Relaxed surfaces of ZrNb8 (R-3)

Miller indices refer to the conventional cell with roughly a = 8.2 Å, c = 8.7 Å. A slab's termination, or an adsorbate's site, needn't be the most stable one. Unless it was free, the lattice is the bulk crystal's, which may come from another functional.

A (10-10) slab (40 Nb and 5 Zr atoms), relaxed in r2SCAN:
45
Lattice="8.1666 0 0 0 8.6487 0 0 0 24.5507" pbc="T T F"
Zr 0.011 5.779 7.483
Nb 8.158 0.1 7.697
Nb 2.706 1.04 7.653
Nb 5.411 1.884 7.712
Nb 0 2.791 7.71
Nb 2.723 3.842 7.694
Nb 5.365 4.759 7.681
Nb 2.847 6.786 7.734
Nb 5.522 7.678 7.666
Nb 6.798 3.865 9.829
Nb 1.397 1.901 9.907
Nb 4.08 2.92 9.93
Nb 1.378 4.804 9.889
Nb 4.098 5.736 9.919
Nb 6.796 6.74 9.908
Nb 1.326 7.669 9.876
Zr 4.098 0.003 9.959
Nb 6.843 0.982 9.967
Nb 5.49 4.796 12.196
Nb 8.161 5.84 12.23
Nb 2.693 6.751 12.199
Nb 5.385 1.891 12.285
Zr 0 2.883 12.275
Nb 2.782 3.875 12.266
Nb 0.006 8.574 12.321
Nb 2.676 0.969 12.355
Nb 5.474 7.663 12.352
Nb 4.068 0.03 14.632
Nb 4.087 2.846 14.621
Nb 6.769 3.864 14.644
Nb 1.323 4.784 14.584
Zr 4.068 5.763 14.592
Nb 1.371 7.674 14.643
Nb 6.788 0.962 14.661
Nb 1.368 1.901 14.722
Nb 6.84 6.745 14.674
Nb 0 2.975 16.841
Nb 2.756 3.882 16.839
Nb 5.319 7.628 16.816
Nb 2.801 1.007 16.87
Nb 5.444 1.924 16.856
Nb 5.461 4.726 16.898
Nb 0.008 5.666 16.853
Nb 2.645 6.737 16.885
Zr 8.155 8.636 17.068

A (2-1-13) slab (40 Nb and 5 Zr atoms), relaxed in r2SCAN:
45
Lattice="5.5265 0 0 -0.5075 12.7934 0 0 0 24.5271" pbc="T T F"
Zr 4.473 9.914 7.429
Nb 2.872 1.44 7.633
Nb 5.508 0.105 7.724
Nb 0.539 2.899 7.66
Nb 3.491 4.217 7.715
Nb 0.981 5.617 7.696
Nb 3.972 6.969 7.707
Nb 1.577 8.452 7.694
Nb 1.863 11.376 7.677
Nb -0.002 7.816 9.83
Nb 0.462 10.647 9.846
Nb 3.468 12.015 9.842
Nb 1.527 0.703 9.901
Zr 4.482 2.12 9.939
Nb 2.461 6.346 9.899
Nb 2.982 9.194 9.88
Nb 1.945 3.56 9.967
Nb 5.004 5.001 9.973
Nb 0.022 0.032 12.178
Nb 1.413 8.551 12.221
Nb 4.512 10.027 12.224
Nb 1.974 11.345 12.176
Nb 2.967 1.378 12.35
Nb 3.496 4.177 12.303
Nb 1.068 5.653 12.306
Zr 4.004 7.102 12.264
Nb 0.508 2.859 12.351
Nb 1.463 0.707 14.626
Nb 5.026 5.009 14.647
Nb 0.021 7.858 14.628
Nb 3.004 9.202 14.554
Nb 0.536 10.644 14.56
Zr 3.526 12.083 14.588
Nb 4.54 2.188 14.685
Nb 2.02 3.556 14.681
Nb 2.483 6.388 14.697
Nb 3.007 1.305 16.803
Nb 0.619 2.828 16.85
Nb 0.904 5.751 16.833
Nb 4.036 7.234 16.82
Nb 1.501 8.586 16.831
Nb 4.517 9.986 16.812
Nb 1.943 11.304 16.868
Nb -0.39 12.763 16.894
Zr 3.535 4.289 17.098

A (01-12) slab (24 Nb and 3 Zr atoms), relaxed in r2SCAN:
27
Lattice="5.5265 0 0 0 8.1666 0 0 0 25.5748" pbc="T T F"
Nb 3.959 6.817 7.818
Nb 1.439 8.083 8.131
Nb 4.386 1.152 8.368
Nb 2.063 2.573 8.746
Zr 5.005 3.995 8.934
Nb 2.459 5.394 9.488
Nb 5.479 6.785 10.016
Nb 2.937 8.129 10.358
Nb 0.486 1.415 10.667
Nb 3.474 2.707 11.172
Nb 1 4.055 11.541
Nb 4.013 5.335 11.945
Nb 1.569 6.748 12.385
Zr 4.512 0 12.787
Nb 1.928 1.418 13.19
Nb 5.01 2.831 13.63
Nb 2.497 4.111 14.034
Nb 0.022 5.459 14.403
Nb 3.011 6.752 14.908
Nb 0.559 0.037 15.217
Nb 3.545 1.381 15.559
Nb 1.038 2.772 16.086
Zr 4.018 4.172 16.641
Nb 1.434 5.593 16.829
Nb 4.637 7.015 17.207
Nb 2.058 0.084 17.444
Nb 5.064 1.349 17.756

A (10-11) slab (48 Nb and 6 Zr atoms), relaxed in r2SCAN with the first 24 atoms held:
54
Lattice="5.5265 0 0 1.0149 11.0063 0 0 0 31.4249" pbc="T T F"
Nb 1.562 0.376 12.351
Nb 2.069 5.88 12.351
Nb 0.517 3.559 12.975
Nb 1.024 9.063 12.975
Zr 4.512 1.113 13.583
Zr 5.019 6.616 13.583
Nb 3.488 4.169 14.191
Nb 3.995 9.673 14.191
Nb 1.935 1.849 14.815
Nb 2.442 7.352 14.815
Nb 1.026 4.934 15.444
Nb 1.534 10.437 15.444
Nb 5.008 2.605 16.079
Nb 5.516 8.108 16.079
Nb 3.507 0.177 16.563
Nb 4.015 5.68 16.563
Nb 2.47 3.351 17.197
Nb 2.978 8.854 17.197
Nb 1.054 0.933 17.826
Nb 1.562 6.436 17.826
Nb 5.536 4.116 18.45
Nb 6.043 9.619 18.45
Zr 4.004 1.669 19.058
Zr 4.512 7.172 19.058
Nb 1.057 3.064 7.89
Zr 5.064 0.676 8.098
Zr 5.686 6.137 8.196
Nb 4.088 3.665 8.787
Nb 4.571 9.157 8.882
Nb 2.44 1.304 9.389
Nb 3.133 6.883 9.38
Nb 2.03 9.912 9.93
Nb 1.533 4.426 9.999
Nb 5.527 2.038 10.583
Nb 6.033 7.56 10.585
Nb 4.534 5.168 11.065
Nb 5.018 10.641 11.057
Nb 3.489 8.34 11.693
Nb 2.992 2.808 11.767
Nb 3.506 10.21 19.634
Nb 2.966 4.691 19.763
Nb 1.434 2.382 20.312
Nb 1.95 7.871 20.314
Nb 6.012 5.458 20.945
Nb 1.028 10.982 20.868
Nb 5.045 8.647 21.533
Nb 4.438 3.118 21.593
Nb 3.012 0.739 22.032
Nb 3.384 6.161 22.101
Nb 1.805 3.785 22.569
Nb 2.483 9.339 22.634
Nb 0.969 6.939 23.041
Nb 0.389 1.304 23.163
Nb 5.587 10.123 23.59

A (0001) slab (64 Nb and 8 Zr atoms), relaxed in r2SCAN:
72
Lattice="8.1666 0 0 0 14.145 0 0 0 26.5316" pbc="T T F"
Zr 8.137 14.114 7.698
Nb 0.04 4.717 7.9
Nb 4.019 11.752 7.919
Nb 6.901 6.911 8.643
Nb 2.864 9.535 8.61
Nb 2.729 0.011 8.655
Nb 6.762 2.401 8.688
Nb 2.615 4.776 8.662
Nb 6.753 11.72 8.661
Nb 1.212 2.325 9.42
Nb 1.435 6.993 9.412
Nb 5.406 9.419 9.441
Nb 1.376 11.892 9.408
Nb 5.503 14.048 9.446
Nb 5.511 4.798 9.453
Zr 4.049 2.4 10.216
Zr 0.048 9.38 10.209
Nb 4.108 7.083 10.333
Nb 0.01 4.694 10.474
Nb 4.08 11.799 10.459
Nb 8.151 14.125 10.469
Nb 2.787 9.458 11.336
Nb 6.822 2.353 11.404
Nb 2.685 4.764 11.364
Nb 6.821 7.006 11.37
Nb 6.796 11.781 11.383
Nb 2.694 14.134 11.366
Nb 5.451 0.099 12.313
Nb 1.422 2.294 12.323
Nb 5.351 4.732 12.296
Nb 1.424 7.155 12.285
Nb 5.51 9.344 12.277
Nb 1.271 11.736 12.306
Zr 4.077 11.781 13.244
Nb 4.074 2.386 13.265
Zr 0.006 4.721 13.287
Nb 4.078 7.106 13.262
Nb 0.006 9.397 13.27
Nb 0.009 14.117 13.267
Nb 2.661 0.063 14.209
Nb 6.799 2.258 14.219
Nb 2.812 4.766 14.226
Nb 2.659 9.347 14.247
Nb 6.899 11.77 14.236
Nb 6.74 7.159 14.255
Nb 5.428 0.005 15.128
Nb 5.454 4.721 15.148
Nb 1.389 2.369 15.165
Nb 1.297 7.045 15.196
Nb 5.429 9.496 15.161
Nb 1.398 11.738 15.168
Nb 4.099 2.377 16.063
Nb 0.003 4.704 16.073
Nb 4.073 11.809 16.057
Nb 8.142 9.419 16.198
Zr 4.036 7.123 16.322
Zr 0.034 14.102 16.315
Nb 2.872 0.032 17.112
Nb 6.747 2.455 17.086
Nb 2.707 4.611 17.124
Nb 6.844 7.083 17.09
Nb 2.648 9.509 17.12
Nb 6.738 11.705 17.079
Nb 5.487 14.102 17.843
Nb 1.354 2.347 17.877
Nb 5.497 4.782 17.871
Nb 1.219 6.968 17.922
Nb 5.349 9.591 17.889
Nb 1.468 11.726 17.869
Nb 0.064 4.751 18.613
Nb 4.043 11.785 18.632
Zr 4.112 2.389 18.833
